Relaxed surfaces of La3Cu3Sb4 (I-43d)

Miller indices refer to the conventional cell with roughly a = 9.9 Å. A slab's termination, or an adsorbate's site, needn't be the most stable one. Unless it was free, the lattice is the bulk crystal's, which may come from another functional.

A (110) slab (12 Cu, 12 La and 16 Sb atoms), relaxed in r2SCAN+rVV10:
40
Lattice="8.5285 0 0 -2.8428 8.0407 0 0 0 29.567" pbc="T T F"
Sb 5.227 3.474 7.944
Sb 0.942 1.369 8.769
Cu -0.829 3.284 8.769
La 2.197 4.334 8.883
Cu 3.559 1.636 8.963
La -2.13 6.078 9.545
Sb 1.072 7.32 10.037
La 6.248 1.6 10.536
Cu 3.52 6.532 10.67
Sb -0.087 4.069 11.279
Sb 4.227 4.069 11.389
La 2.196 1.564 12.041
Cu -0.696 6.572 12.147
Sb 5.294 7.507 12.352
Cu -0.672 2.063 13.033
La 2.092 6.032 13.092
Sb 5.244 1.44 13.694
Cu 3.548 3.571 13.947
La 6.405 4.58 13.903
Sb 0.969 3.317 14.779
Sb -0.452 7.337 14.788
Cu 2.127 7.592 15.62
La 7.826 0.56 15.664
Sb 3.823 5.461 15.873
La 3.513 2.012 16.475
Cu -2.093 6.084 16.534
Sb 6.716 3.486 17.215
Cu 0.725 2.551 17.42
La 0.774 5.584 17.526
Sb 5.648 0.049 18.178
Sb 1.334 0.049 18.288
Cu 4.941 2.511 18.897
La 4.826 5.621 19.031
Sb 2.494 3.3 19.53
La -0.709 2.058 20.022
Cu 2.138 5.656 20.604
La 3.619 0.313 20.684
Sb -0.48 5.389 20.798
Cu -2.25 7.305 20.798
Sb 3.806 7.494 21.623

A (211) slab (18 Cu, 18 La and 24 Sb atoms), relaxed in r2SCAN+rVV10 with the first 24 atoms held:
60
Lattice="8.5285 0 0 0 13.927 0 0 0 27.1986" pbc="T T F"
Cu 3.554 7.834 11.338
Cu 7.818 13.057 11.338
Sb 4.178 10.445 11.84
Sb 8.443 10.445 11.84
La 6.396 7.834 12.343
La 2.132 13.057 12.343
Sb 8.083 1.09 13.221
Sb 3.819 5.873 13.221
La 4.975 2.611 13.348
La 0.711 4.352 13.348
Cu 2.132 1.741 13.851
Cu 6.396 5.223 13.851
La 2.132 8.704 13.851
La 6.396 12.186 13.851
Cu 7.818 9.575 14.353
Cu 3.554 11.316 14.353
Sb 3.819 0 15.11
Sb 8.083 6.963 15.11
Sb 5.24 9.355 15.231
Sb 0.976 11.536 15.231
Cu 6.396 0.87 15.358
Cu 2.132 6.093 15.358
Sb 2.757 3.482 15.861
Sb 7.021 3.482 15.861
Sb 5.616 3.242 7.878
Sb 1.351 3.722 7.878
La 3.288 1.177 8.382
La 7.552 5.786 8.382
Sb 5.247 8.11 9.11
Sb 0.982 12.78 9.11
La 2.114 9.723 9.441
La 6.379 11.168 9.441
La 7.946 1.765 9.763
La 3.682 5.198 9.763
Cu 7.812 8.597 9.836
Cu 3.548 12.294 9.836
Cu 5.012 2.589 10.372
Cu 0.748 4.375 10.372
Sb 5.29 0.008 10.944
Sb 1.026 6.956 10.944
Sb 2.41 2.434 11.247
Sb 6.675 4.53 11.247
La 0.71 1.014 16.461
La 4.974 5.95 16.461
La 7.834 9.572 17.299
La 3.57 11.319 17.299
Sb 2.446 8.092 17.362
Sb 6.71 12.798 17.362
La 4.843 1.842 17.822
La 0.578 5.121 17.822
Cu 5.017 8.497 17.793
Cu 0.752 12.393 17.793
Cu 0.574 7.714 19.072
Cu 4.839 13.177 19.072
Cu 1.827 2.358 19.16
Sb 7.749 2.545 19.164
Sb 3.485 4.419 19.164
Cu 6.091 4.606 19.16
Sb 6.616 7.161 19.323
Sb 2.352 13.729 19.323

A (310) slab (24 Cu, 24 La and 32 Sb atoms), relaxed in r2SCAN+rVV10 with the first 32 atoms held:
80
Lattice="9.8479 0 0 -4.9239 15.5708 0 0 0 27.8058" pbc="T T F"
La -2.462 8.175 12.102
La 0 12.067 12.102
Sb 0.771 2.139 12.2
Sb 4.153 7.298 12.294
Sb 1.691 15.083 12.294
La 1.231 5.45 12.491
Cu 6.155 5.45 12.491
Sb 4.153 3.602 12.688
Sb -3.233 11.387 12.688
Sb 0.771 8.761 12.782
La 7.386 2.725 12.881
La 4.924 14.403 12.881
Cu 4.924 1.168 13.659
Cu 2.462 12.846 13.659
Sb -1.691 14.595 13.757
Cu -1.231 10.121 14.048
La 3.693 10.121 14.048
Sb -1.691 5.647 14.339
Cu 0 3.503 14.438
Cu 2.462 7.396 14.438
La 2.462 1.946 15.216
La 4.924 5.839 15.216
Sb 0.771 11.481 15.315
Sb 9.077 1.069 15.409
Sb 6.615 8.855 15.409
Cu -3.693 14.792 15.605
La 1.231 14.792 15.605
Sb 1.691 5.159 15.802
Sb 4.153 12.944 15.802
Sb 5.695 2.532 15.896
La 0 8.175 15.995
La -2.462 12.067 15.995
La -1.467 7.04 8.036
Sb 3.238 2.583 8.144
Cu 3.563 6.977 8.19
Cu 4.775 0.457 8.406
Cu 7.493 4.209 8.432
Sb 5.545 8.432 8.818
La 0.133 2.669 8.974
Sb 1.509 5.739 9.049
Sb -0.77 13.512 9.019
La 2.442 14.364 9.258
Sb 6.722 1.908 9.399
Sb -0.683 9.764 9.413
La -3.473 11.636 9.374
Cu 1.055 11.67 9.524
Sb -4.212 14.935 9.632
La 4.966 4.897 9.733
La 2.408 8.859 10.016
Cu 2.457 3.518 10.541
Cu -0.035 7.385 10.563
Sb 8.166 5.276 10.755
La 3.652 0.786 10.915
Cu 8.657 0.78 10.957
Sb 3.279 11.791 11.065
Cu 4.975 9.701 11.267
Cu -2.45 13.635 11.267
Cu 4.943 10.515 16.742
Cu 7.382 6.621 16.844
Sb 3.243 8.5 16.969
Cu 3.733 3.919 17.153
La 8.589 3.907 17.167
Sb -1.679 14.911 17.357
Cu 7.444 1.157 17.509
Cu -0.056 12.928 17.633
La 2.43 11.496 18.198
La 4.846 15.059 18.396
Sb 5.634 5.331 18.454
Cu 0.967 8.693 18.552
Sb -0.733 10.617 18.629
Sb 1.754 2.895 18.735
La 6.432 8.73 18.729
La 2.464 5.993 18.85
Sb 1.617 14.585 18.876
Sb -0.764 6.769 19.046
Sb 5.598 11.791 18.963
La 5.135 1.988 19.084
Cu 2.499 0.644 19.287
Cu -0.198 4.311 19.71
Sb 8.249 2.089 19.893

A (100) slab (18 Cu, 18 La and 24 Sb atoms), relaxed in r2SCAN+rVV10 with the first 26 atoms held:
60
Lattice="9.8479 0 0 0 9.8479 0 0 0 30.4118" pbc="T T F"
Sb 1.691 6.615 12.284
Sb 8.157 8.157 12.284
Cu 0 2.462 12.744
La 4.924 7.386 12.744
Sb 4.153 0.771 13.204
Sb 5.695 4.153 13.204
La 7.386 1.231 13.975
La 2.462 3.693 13.975
Cu 7.386 6.155 13.975
Cu 2.462 8.617 13.975
Sb 0.771 0.771 14.746
Sb 9.077 4.153 14.746
Cu 4.924 2.462 15.206
La 0 7.386 15.206
Sb 3.233 6.615 15.666
Sb 6.615 8.157 15.666
La 3.693 0 16.437
Cu 8.617 0 16.437
Cu 1.231 4.924 16.437
La 6.155 4.924 16.437
Sb 6.615 1.691 17.208
Sb 3.233 3.233 17.208
La 0 2.462 17.668
Cu 4.924 7.386 17.668
Sb 9.077 5.695 18.128
Sb 0.771 9.077 18.128
La 0 2.462 8.188
Sb 9.134 5.653 8.267
Sb 0.713 9.118 8.267
La 2.502 6.448 9.064
La 7.346 8.324 9.064
Cu 2.407 1.067 9.233
Cu 7.441 3.857 9.233
Sb 5.574 5.57 9.664
Sb 4.273 9.202 9.664
Cu 0 7.386 10.273
La 4.924 2.462 10.507
Sb 8.076 1.661 10.672
Sb 1.772 3.263 10.672
La 8.623 4.933 11.548
Cu 3.682 4.985 11.487
La 1.225 9.839 11.548
Cu 6.166 9.787 11.487
Cu 2.434 1.203 18.903
Cu 7.414 3.721 18.903
La 2.468 6.154 18.904
La 7.38 8.618 18.904
Sb 5.744 5.668 19.719
Sb 4.104 9.104 19.719
La 4.924 2.462 19.904
Cu 0 7.386 20.066
Sb 7.915 1.713 20.701
Sb 1.933 3.211 20.701
Cu 3.65 5.144 21.206
Cu 6.198 9.628 21.206
La 8.657 5.101 21.377
La 1.191 9.671 21.377
Cu 0 2.462 21.973
Sb 1.637 6.574 22.062
Sb 8.211 8.198 22.062

A (111) slab (24 Cu, 24 La and 32 Sb atoms), relaxed in r2SCAN+rVV10 with the first 33 atoms held:
80
Lattice="13.927 0 0 6.9635 12.0611 0 0 0 26.2148" pbc="T T F"
Sb 15.017 3.391 10.928
Sb 9.355 9.421 10.928
Sb 17.409 11.31 10.928
Sb 13.927 8.041 11.288
La 2.611 0.503 12.084
Cu 5.223 2.01 12.084
La 12.186 2.01 12.084
Cu 9.575 3.518 12.084
Cu 6.093 6.533 12.084
La 6.093 9.548 12.084
Sb 11.536 5.401 12.35
Sb 17.409 7.29 12.35
Sb 12.836 11.432 12.35
Sb 6.963 4.02 12.709
Cu 14.797 2.513 13.506
La 14.797 5.528 13.506
La 11.316 8.543 13.506
Cu 8.704 10.051 13.506
La 15.668 10.051 13.506
Cu 18.279 11.559 13.506
Sb 9.355 1.381 13.771
Sb 3.482 3.269 13.771
Sb 8.054 7.411 13.771
Sb 0 0 14.131
La 6.093 1.508 14.927
La 9.575 4.523 14.927
La 5.223 6.031 14.927
Cu 12.186 6.031 14.927
Cu 16.538 7.538 14.927
Cu 13.057 10.553 14.927
Sb 12.836 3.391 15.193
Sb 18.499 9.421 15.193
Sb 10.445 11.31 15.193
Cu 6.748 1.431 8.026
Cu 9.314 5.129 8.026
Cu 4.828 5.501 8.026
Sb 16.152 5.579 8.011
Sb 10.682 7.345 8.011
Sb 14.947 11.199 8.011
La 10.878 0.49 8.06
La 1.949 2.396 8.06
La 8.064 9.176 8.06
Sb 6.963 4.02 8.229
Sb 0 0 9.283
Cu 13.082 2.46 9.288
La 12.973 5.49 9.251
La 16.612 8.49 9.251
La 12.195 10.142 9.251
Cu 19.183 10.1 9.288
Cu 9.516 11.563 9.288
Sb 4.513 1.318 9.433
Sb 10.529 3.25 9.433
Sb 5.848 7.493 9.433
Cu 15.639 6.017 10.644
Cu 11.318 7.57 10.644
Cu 14.824 10.536 10.644
La 7.873 1.527 10.652
La 4.35 4.479 10.652
La 8.668 6.055 10.652
Sb 13.927 8.041 15.66
La 11.251 0.542 16.27
La 1.807 2.046 16.27
La 7.832 9.473 16.27
Sb 16.309 5.4 16.716
Sb 10.449 7.298 16.716
Sb 15.023 11.424 16.716
Cu 8.605 2.018 16.796
Cu 4.408 3.6 16.796
Cu 7.877 6.444 16.796
Sb 6.963 4.02 16.909
La 12.919 5.404 17.648
La 16.714 8.487 17.648
La 12.147 10.232 17.648
Cu 12.96 2.273 17.685
Cu 19.405 10.087 17.685
Cu 9.416 11.762 17.685
Sb 4.53 1.277 18.001
Sb 10.556 3.285 18.001
Sb 5.804 7.5 18.001
Sb 0 0 18.429

A (110) slab (24 Cu, 24 La and 32 Sb atoms), relaxed in r2SCAN+rVV10:
80
Lattice="9.8479 0 0 0 13.927 0 0 0 29.567" pbc="T T F"
La 6.041 1.964 8.094
Cu 6.1 8.745 8.126
Sb 4.252 10.491 8.147
Sb 9.028 3.368 8.386
Cu 9.667 5.919 8.827
Cu 4.982 12.913 8.834
La 7.508 11.072 8.924
La 2.318 4.041 8.958
Sb 3.283 0.975 9.462
Sb 8.099 7.921 9.486
Cu 2.23 9.53 9.504
Sb 0.721 11.643 9.475
Sb 5.54 4.648 9.586
Sb 1.718 6.987 10.312
La 0.132 0.868 10.372
Cu 7.434 2.639 10.461
Sb 6.761 13.906 10.517
La 4.811 7.972 10.57
La 3.617 12.05 11.229
La 8.53 5.227 11.29
Cu 3.633 5.253 11.317
Cu 8.703 12.169 11.349
Sb 1.706 3.47 12.016
La 0.162 9.53 11.988
Sb 6.677 10.447 12.013
Cu 2.538 0.848 12.142
Cu 7.392 7.873 12.141
La 4.948 2.639 12.201
Sb 8.176 2.378 13.03
Sb 0.811 12.827 13.034
Sb 5.669 5.898 13.057
Sb 3.27 9.362 13.112
Cu 9.836 4.352 13.901
La 2.464 6.107 13.93
Cu 4.967 11.326 13.916
La 7.433 13.059 13.917
Sb 9.11 6.981 14.071
Sb 4.202 13.9 14.077
La 1.272 1.724 14.771
Cu 6.155 1.721 14.794
Cu 1.231 8.725 14.773
La 6.196 8.721 14.796
Sb 4.186 3.465 15.496
Sb 9.126 10.472 15.49
La 7.388 4.338 15.637
La 2.509 11.313 15.65
Cu 4.912 6.093 15.666
Cu 0.043 13.046 15.651
Sb 8.194 1.083 16.454
Sb 0.745 4.547 16.51
Sb 3.252 8.067 16.537
Sb 5.735 11.545 16.532
Cu 2.468 2.572 17.426
La 0.024 7.806 17.366
Cu 7.462 9.598 17.425
Sb 1.754 -0.001 17.554
La 5.086 0.915 17.579
Sb 6.63 6.975 17.551
Cu 3.779 12.204 18.218
La 3.606 5.218 18.277
Cu 8.557 5.192 18.25
La 8.541 12.322 18.338
La 9.735 2.473 18.997
Sb 1.838 10.466 19.05
Cu 2.51 7.807 19.106
La 5.056 9.577 19.195
Sb 6.642 3.458 19.255
Sb 0.616 5.798 19.981
Cu 7.153 0.916 20.063
Sb 3.175 2.524 20.081
Sb 8.207 9.47 20.105
Sb 5.645 12.729 20.092
La 7.242 6.405 20.609
La 2.584 13.301 20.643
Cu 4.743 4.527 20.74
Cu 0.058 11.459 20.733
Sb 4.104 7.077 21.181
Cu 1.176 1.701 21.441
Sb 9.176 13.881 21.42
La 1.117 8.481 21.473

A (310) slab (24 Cu, 24 La and 32 Sb atoms), relaxed in r2SCAN+rVV10 with the first 30 atoms held:
80
Lattice="9.8479 0 0 -4.9239 15.5708 0 0 0 28.0967" pbc="T T F"
La 2.462 1.946 12.491
La 4.924 5.839 12.491
Sb 0.771 11.481 12.59
Sb 9.077 1.069 12.684
Sb 6.615 8.855 12.684
Cu -3.693 14.792 12.881
La 1.231 14.792 12.881
Sb 1.691 5.159 13.077
Sb 4.153 12.944 13.077
Sb 5.695 2.532 13.171
La 0 8.175 13.27
La -2.462 12.067 13.27
Cu 7.386 6.618 14.048
Cu 4.924 10.51 14.048
Sb 3.233 8.367 14.147
La -1.231 3.893 14.438
Cu 3.693 3.893 14.438
Sb -1.691 14.989 14.728
Cu 7.386 1.168 14.827
Cu 0 12.846 14.827
La 2.462 11.289 15.605
La 4.924 15.182 15.605
Sb 5.695 5.253 15.704
Sb 1.691 2.626 15.798
Sb -0.771 10.412 15.798
Cu 1.231 8.564 15.995
La 6.155 8.564 15.995
Sb -0.771 6.716 16.192
Sb 1.691 14.501 16.192
Sb 5.695 11.875 16.286
Sb 8.084 5.215 7.911
Cu -0.265 7.214 8.21
La 3.499 0.888 8.463
Sb 3.263 11.984 8.525
Cu 8.467 0.761 8.613
Cu 4.664 9.762 8.754
Cu -2.333 13.452 9.116
Sb 0.689 2.044 9.327
Cu 5.848 5.408 9.294
Sb 4.03 7.267 9.444
La 0.188 11.962 9.354
Sb 1.494 15.103 9.447
La 7.251 7.969 9.632
La 1.285 5.273 9.722
Sb -3.174 11.192 9.788
Sb 4.166 3.534 9.925
Sb 0.71 8.766 10.015
La 7.372 2.891 10.243
La 4.917 14.291 10.175
Cu 2.45 12.857 10.936
Cu 4.962 1.193 10.969
Sb -1.646 14.648 11.198
Cu -1.225 10.105 11.32
La 3.662 10.11 11.287
Cu 2.434 7.356 11.631
Cu 0.026 3.467 11.738
Sb -1.643 5.659 11.699
La 4.918 1.975 16.354
La 2.545 5.814 16.539
Cu 0.011 4.287 17.149
Cu 2.439 0.404 17.221
Sb 8.171 2.255 17.378
Cu 3.694 13.282 17.541
La -1.207 13.323 17.647
Sb 3.218 8.743 17.764
Cu -2.473 10.434 17.765
La 7.303 5.301 18.543
Cu 4.766 6.878 18.573
La -0.052 8.627 18.708
Cu 5.94 2.538 18.88
Sb -4.189 14.589 18.898
La 1.542 2.537 19.147
Sb 1.635 12.291 19.101
Sb 4.235 4.397 19.203
La 2.383 15.353 19.248
Sb 4.177 0.594 19.302
La 4.903 11.272 19.333
Sb 0.595 5.546 19.411
Sb 6.665 8.594 19.46
Cu 2.32 10.035 19.662

A (411) slab (30 Cu, 30 La and 40 Sb atoms), relaxed in r2SCAN+rVV10 with the first 40 atoms held:
100
Lattice="13.927 0 0 -6.9635 14.7718 0 0 0 28.4797" pbc="T T F"
Sb 6.963 4.054 12.102
Cu 11.316 0 12.462
Sb 3.482 5.28 12.536
La 6.093 7.386 12.462
Sb 11.536 2.719 12.606
Sb 8.054 10.105 12.606
Cu -1.741 11.899 12.752
La 5.223 11.899 12.752
Cu 6.093 1.641 13.043
La -2.611 9.027 13.043
Sb 6.963 14.722 13.263
La 0.87 3.283 13.623
Cu 2.611 10.669 13.623
Sb 3.482 1.177 13.696
Sb -1.09 6.002 13.766
Sb 2.391 13.388 13.766
La 1.741 7.796 13.913
Cu 8.704 7.796 13.913
La 9.575 4.924 14.203
Cu 7.834 12.31 14.203
Sb 0 10.619 14.423
Cu 4.352 6.565 14.783
La -0.87 13.951 14.783
Sb 8.054 1.898 14.927
Sb 4.572 9.284 14.927
Sb -3.482 11.845 14.857
Cu -1.741 3.693 15.074
La 5.223 3.693 15.074
La 11.316 0.821 15.364
Cu -0.87 8.207 15.364
Sb 6.963 6.516 15.584
Cu 2.611 2.462 15.944
La 7.834 9.848 15.944
Sb -3.482 7.742 16.017
Sb 2.391 5.181 16.088
Sb 5.873 12.567 16.088
La -5.223 14.361 16.234
Cu 1.741 14.361 16.234
Cu 7.834 4.103 16.524
La 2.611 11.489 16.524
Sb 1.15 11.515 7.841
Cu 4.727 1.731 8.117
Sb 4.545 4.342 8.06
Sb 7.274 1.396 8.429
La -1.442 13.468 8.44
La 4.217 10.954 8.622
La 7.605 4.574 8.935
Cu 1.5 13.894 8.894
Sb 2.53 0.245 8.952
Sb 5.862 7.71 9.085
Cu -4.31 12.395 9.214
Cu 1.59 9.546 9.448
La 8.667 9.353 9.534
La 2.752 6.531 9.561
Sb 7.066 12.147 9.596
La 13.293 0.598 10.06
Sb -2.382 10.861 10.207
Sb 3.624 13.62 10.244
Sb 1.068 3.546 10.276
Cu -2.508 8.214 10.318
Cu 5.242 5.354 10.451
La 4.339 2.463 10.744
La -1.688 5.155 10.663
Cu 6.079 9.846 10.737
Sb 0.007 7.988 10.752
Cu 9.533 4.061 11.275
Sb 9.412 6.73 11.281
La 0.922 11.648 11.272
Sb 3.491 9.392 11.391
Cu 1.774 1.244 11.536
La 8.649 1.161 11.509
Sb -1.12 14.199 11.536
Cu 0.926 5.728 11.877
La -4.322 13.153 11.916
Sb 0.053 2.365 16.938
La -0.838 5.665 17.033
Sb 4.492 1.035 17.216
La -1.776 10.414 17.236
Cu -2.552 13.207 17.17
Sb 10.403 3.675 17.259
Sb 0.899 8.51 17.466
Cu 5.199 10.36 17.517
Cu 12.921 0.021 17.644
La 4.333 7.433 17.644
Sb -0.04 13.147 17.988
La 7.948 1.519 18.205
La 8.671 6.324 18.302
Cu 9.268 9.442 18.306
Cu 1.813 6.346 18.481
Sb 6.065 4.51 18.609
Sb -4.336 11.962 18.596
Sb 3.558 14.266 18.557
Cu 1.048 10.856 18.711
La 2.671 3.479 18.822
Cu 5.271 2.258 19.198
Sb 6.877 9.02 19.203
La 6.531 12.248 19.3
Sb 3.496 11.392 19.535
Cu 5.771 6.756 19.931
Sb 3.31 6.009 20.513

A (110) slab (36 Cu, 36 La and 48 Sb atoms), relaxed in r2SCAN+rVV10 with the first 56 atoms held:
120
Lattice="9.8479 0 0 0 13.927 0 0 0 36.5305" pbc="T T F"
Cu 0 4.352 13.913
La 2.462 6.093 13.913
Cu 4.924 11.316 13.913
La 7.386 13.057 13.913
Sb 4.153 0 14.133
Sb 9.077 6.963 14.133
La 1.231 1.741 14.783
Cu 6.155 1.741 14.783
Cu 1.231 8.704 14.783
La 6.155 8.704 14.783
Sb 4.153 3.482 15.434
Sb 9.077 10.445 15.434
La 7.386 4.352 15.654
Cu 4.924 6.093 15.654
La 2.462 11.316 15.654
Cu 0 13.057 15.654
Sb 8.157 1.09 16.524
Sb 0.771 4.572 16.524
Sb 3.233 8.054 16.524
Sb 5.695 11.536 16.524
La 4.924 0.87 17.395
Cu 2.462 2.611 17.395
La 0 7.834 17.395
Cu 7.386 9.575 17.395
Sb 1.691 0 17.615
Sb 6.615 6.963 17.615
La 3.693 5.223 18.265
Cu 8.617 5.223 18.265
Cu 3.693 12.186 18.265
La 8.617 12.186 18.265
Sb 6.615 3.482 18.916
Sb 1.691 10.445 18.916
Cu 7.386 0.87 19.136
La 0 2.611 19.136
Cu 2.462 7.834 19.136
La 4.924 9.575 19.136
Sb 3.233 2.391 20.006
Sb 0.771 5.873 20.006
Sb 8.157 9.355 20.006
Sb 5.695 12.836 20.006
Cu 4.924 4.352 20.877
La 7.386 6.093 20.877
Cu 0 11.316 20.877
La 2.462 13.057 20.877
Sb 9.077 0 21.097
Sb 4.153 6.963 21.097
Cu 1.231 1.741 21.747
La 6.155 1.741 21.747
La 1.231 8.704 21.747
Cu 6.155 8.704 21.747
Sb 9.077 3.482 22.397
Sb 4.153 10.445 22.397
La 2.462 4.352 22.617
Cu 0 6.093 22.617
La 7.386 11.316 22.617
Cu 4.924 13.057 22.617
La 6.018 1.959 8.105
Cu 6.071 8.748 8.136
Sb 4.219 10.493 8.164
Sb 9.004 3.367 8.398
Cu 9.638 5.918 8.839
La 7.482 11.072 8.933
Cu 4.951 12.91 8.851
La 2.293 4.043 8.959
Sb 3.258 0.979 9.487
Sb 8.072 7.921 9.494
Cu 2.205 9.531 9.536
Sb 0.694 11.642 9.494
Sb 5.524 4.645 9.584
Sb 1.689 6.985 10.328
La 0.107 0.865 10.379
Cu 7.415 2.637 10.473
Sb 6.733 13.906 10.535
La 4.786 7.973 10.574
Cu 3.614 5.248 11.305
La 8.52 5.231 11.312
La 3.584 12.058 11.251
Cu 8.673 12.169 11.359
Sb 1.682 3.463 12.013
La 0.119 9.529 12.02
Sb 6.64 10.445 12.012
Cu 7.373 7.866 12.149
Cu 2.505 0.852 12.171
La 4.923 2.639 12.201
Sb 8.163 2.378 13.045
Sb 5.659 5.888 13.044
Sb 0.775 12.833 13.05
Sb 3.236 9.357 13.109
Sb 3.236 1.089 23.421
Sb 5.659 4.557 23.486
Sb 8.163 8.067 23.486
Sb 0.775 11.539 23.481
La 4.923 7.806 24.33
Cu 7.373 2.579 24.381
Cu 2.505 9.593 24.359
Sb 6.64 0 24.518
La 0.119 0.916 24.51
Sb 1.682 6.982 24.518
Cu 3.614 5.197 25.225
La 8.52 5.215 25.219
Cu 8.673 12.203 25.171
La 3.584 12.314 25.279
La 4.786 2.472 25.957
Sb 6.733 10.467 25.996
Cu 7.415 7.808 26.058
Sb 1.689 3.46 26.202
La 0.107 9.581 26.151
Sb 5.524 5.8 26.946
Cu 2.205 0.914 26.994
Sb 8.072 2.524 27.036
Sb 3.258 9.467 27.043
Sb 0.694 12.731 27.037
La 2.293 6.402 27.571
La 7.482 13.3 27.598
Cu 9.638 4.527 27.692
Cu 4.951 11.462 27.679
Sb 9.004 7.079 28.132
Cu 6.071 1.697 28.394
La 6.018 8.487 28.426
Sb 4.219 13.879 28.366

A (110) slab (18 Cu, 18 La and 24 Sb atoms), relaxed in r2SCAN+rVV10 with the first 26 atoms held:
60
Lattice="8.5285 0 0 -2.8428 8.0407 0 0 0 36.5305" pbc="T T F"
Cu 3.554 3.518 13.913
La 6.396 4.523 13.913
Sb 0.976 3.269 14.783
Sb -0.445 7.29 14.783
La 7.818 0.503 15.654
Cu 2.132 7.538 15.654
Sb 3.819 5.401 15.874
La 3.554 2.01 16.524
Cu -2.132 6.031 16.524
Sb 6.662 3.391 17.175
Cu 0.711 2.513 17.395
La 0.711 5.528 17.395
Sb 1.336 0 18.265
Sb 5.6 0 18.265
Cu 4.975 2.513 19.136
La 4.975 5.528 19.136
Sb 2.398 3.391 19.356
La -0.711 2.01 20.006
Cu 2.132 6.031 20.006
Sb -0.445 5.401 20.656
La 3.554 0.503 20.877
Cu -2.132 7.538 20.877
Sb 5.24 3.269 21.747
Sb 3.819 7.29 21.747
Cu -0.711 3.518 22.617
La 2.132 4.523 22.617
Sb 5.229 3.415 7.948
Sb 0.942 1.311 8.772
Cu -0.827 3.23 8.779
La 2.191 4.278 8.882
Cu 3.559 1.586 8.978
La -2.129 6.024 9.547
Sb 1.074 7.263 10.036
La 6.252 1.542 10.54
Cu 3.519 6.475 10.672
Sb -0.087 4.016 11.288
Sb 4.228 4.014 11.377
La 2.192 1.51 12.044
Cu -0.696 6.518 12.151
Sb 5.293 7.45 12.355
Cu -0.676 2.012 13.043
La 2.096 5.985 13.098
Sb 5.234 1.376 13.708
Sb 0.97 1.376 22.823
La 6.361 5.985 23.432
Cu 3.589 2.012 23.487
Sb 1.029 7.45 24.176
Cu 3.568 6.518 24.38
La 6.456 1.51 24.486
Sb -0.037 4.014 25.154
Sb 4.177 4.016 25.242
Cu -0.745 6.475 25.859
La 1.988 1.542 25.991
Sb 5.338 7.263 26.494
La 2.135 6.024 26.983
Cu 7.824 1.586 27.553
La 6.455 4.278 27.649
Sb 5.206 1.311 27.758
Cu 3.437 3.23 27.751
Sb 0.965 3.415 28.582
